Relaxed surfaces of IrWO6 (P21/c)

Miller indices refer to the conventional cell with roughly a = 5.4 Å, b = 5.4 Å, c = 9.3 Å, beta = 125.1°. A slab's termination, or an adsorbate's site, needn't be the most stable one. Unless it was free, the lattice is the bulk crystal's, which may come from another functional.

A (001) slab with N added as an adsorbate (2 Ir, 1 N, 12 O and 2 W atoms, net moment 0.1 μB), relaxed in RPBE with the first 9 atoms held:
17
Lattice="0 5.3952 0 -5.3952 0 0 0 0 22.3632" pbc="T T F"
O 0 0.001 5.957
Ir 0 0 7.738
O -4.011 1.384 7.852
O -1.384 1.384 7.852
O -4.011 4.011 7.851
O -1.384 4.011 7.851
W -2.698 2.698 8.244
O 0 5.393 9.845
O -2.698 2.699 10.016
W -0.191 0.08 11.616
O -3.649 0.892 11.846
O -0.979 1.636 11.985
Ir -2.629 2.704 12.142
O -1.486 4.302 12.058
O -4.16 4.027 12.218
N -4.053 5.262 12.963
O -2.664 2.577 13.912

A (001) slab with N added as an adsorbate (2 Ir, 1 N, 12 O and 2 W atoms, net moment 2.1 μB), relaxed in RPBE with the first 9 atoms held:
17
Lattice="0 5.3952 0 -5.3952 0 0 0 0 22.3632" pbc="T T F"
O 0 0.001 5.957
Ir 0 0 7.738
O -4.011 1.384 7.852
O -1.384 1.384 7.852
O -4.011 4.011 7.851
O -1.384 4.011 7.851
W -2.698 2.698 8.244
O 0 5.393 9.845
O -2.698 2.699 10.016
W -5.207 0.128 11.599
O -3.778 1.136 11.866
O -1.092 1.398 12.022
Ir -2.663 2.713 12.038
O -4.309 3.948 12.048
O -1.476 4.236 12.65
O -2.418 3.013 14.024
N -1.62 4.017 13.959

A (001) slab (2 Ir, 12 O and 2 W atoms), relaxed in RPBE with the first 9 atoms held:
16
Lattice="0 5.3952 0 -5.3952 0 0 0 0 22.3632" pbc="T T F"
O 0 0.001 5.957
Ir 0 0 7.738
O -4.011 1.384 7.852
O -1.384 1.384 7.852
O -4.011 4.011 7.851
O -1.384 4.011 7.851
W -2.698 2.698 8.244
O 0 5.393 9.845
O -2.698 2.699 10.016
W 0 5.392 11.617
O -4.069 1.299 12.008
O -1.301 1.324 12.008
O -4.093 4.067 12.01
O -1.326 4.091 12.01
Ir -2.698 2.695 12.122
O -2.7 2.692 13.903

A (001) slab with H added as an adsorbate (1 H, 2 Ir, 12 O and 2 W atoms, net moment 1 μB), relaxed in RPBE with the first 9 atoms held:
17
Lattice="0 5.3952 0 -5.3952 0 0 0 0 22.3632" pbc="T T F"
O 0 0.001 5.957
Ir 0 0 7.738
O -4.011 1.384 7.852
O -1.384 1.384 7.852
O -4.011 4.011 7.851
O -1.384 4.011 7.851
W -2.698 2.698 8.244
O 0 5.393 9.845
O -2.698 2.699 10.016
W -5.379 0.015 11.62
O -4.09 1.312 12.045
O -1.325 1.345 11.966
O -4.045 4.078 11.967
Ir -2.684 2.711 12.064
O -1.281 4.11 12.102
O -2.709 2.691 13.993
H -2.055 3.359 14.282

A (001) slab with O added as an adsorbate (2 Ir, 13 O and 2 W atoms, net moment 2.1 μB), relaxed in RPBE with the first 9 atoms held:
17
Lattice="0 5.3952 0 -5.3952 0 0 0 0 22.3632" pbc="T T F"
O 0 0.001 5.957
Ir 0 0 7.738
O -4.011 1.384 7.852
O -1.384 1.384 7.852
O -4.011 4.011 7.851
O -1.384 4.011 7.851
W -2.698 2.698 8.244
O 0 5.393 9.845
O -2.698 2.699 10.016
W 0 5.371 11.624
O -4.086 1.308 12.04
O -1.309 1.308 12.04
O -4.083 4.072 12.021
O -1.312 4.072 12.021
Ir -2.698 2.67 12.079
O -2.698 2.707 14.028
O -2.698 1.598 14.652

A (001) slab with CO added as an adsorbate (1 C, 2 Ir, 13 O and 2 W atoms, net moment 1.6 μB), relaxed in RPBE with the first 9 atoms held:
18
Lattice="0 5.3952 0 -5.3952 0 0 0 0 22.3632" pbc="T T F"
O 0 0.001 5.957
Ir 0 0 7.738
O -4.011 1.384 7.852
O -1.384 1.384 7.852
O -4.011 4.011 7.851
O -1.384 4.011 7.851
W -2.698 2.698 8.244
O 0 5.393 9.845
O -2.698 2.699 10.016
W -5.24 0.154 11.612
O -3.994 1.397 11.926
O -1.229 1.377 11.977
Ir -2.627 2.768 12.029
O -4.022 4.162 11.978
O -1.243 4.156 12.446
C -1.4 3.995 13.88
O -2.327 3.066 14.008
O -0.757 4.638 14.663

A (001) slab with OH added as an adsorbate (1 H, 2 Ir, 13 O and 2 W atoms, net moment 1 μB), relaxed in RPBE with the first 9 atoms held:
18
Lattice="0 5.3952 0 -5.3952 0 0 0 0 22.3632" pbc="T T F"
O 0 0.001 5.957
Ir 0 0 7.738
O -4.011 1.384 7.852
O -1.384 1.384 7.852
O -4.011 4.011 7.851
O -1.384 4.011 7.851
W -2.698 2.698 8.244
O 0 5.393 9.845
O -2.698 2.699 10.016
W -5.368 0.04 11.614
O -4.052 1.304 12
O -1.278 1.372 11.986
O -4.084 4.077 11.989
Ir -2.687 2.725 12.053
O -1.313 4.16 12.173
O -2.758 2.659 13.982
H -1.881 4.336 13.952
O -2.364 3.834 14.664

A (001) slab (4 Ir, 24 O and 4 W atoms), relaxed in RPBE:
32
Lattice="5.3952 0 0 0 5.3952 0 0 0 29.9937" pbc="T T F"
O 0 0.004 7.212
Ir 0 0.004 8.998
O 1.383 1.387 9.066
O 4.012 1.387 9.066
O 1.383 4.016 9.067
O 4.012 4.016 9.067
W 2.698 2.701 9.422
O 0 0.003 11.074
O 2.698 2.7 11.189
W 0 0.001 12.903
O 1.348 1.35 13.083
O 4.047 1.35 13.083
O 1.349 4.048 13.083
O 4.047 4.048 13.083
Ir 2.698 2.699 13.202
O 0 0 14.956
O 2.698 2.698 15.036
Ir 0 5.393 16.791
O 1.349 1.347 16.91
O 4.046 1.347 16.91
O 1.349 4.044 16.91
O 4.046 4.044 16.91
W 2.698 2.696 17.089
O 0 5.391 18.804
O 2.698 2.695 18.919
W 0 5.391 20.57
O 1.315 1.31 20.925
O 4.081 1.31 20.925
O 1.314 4.076 20.927
O 4.081 4.076 20.927
Ir 2.698 2.693 20.995
O 2.698 2.692 22.781
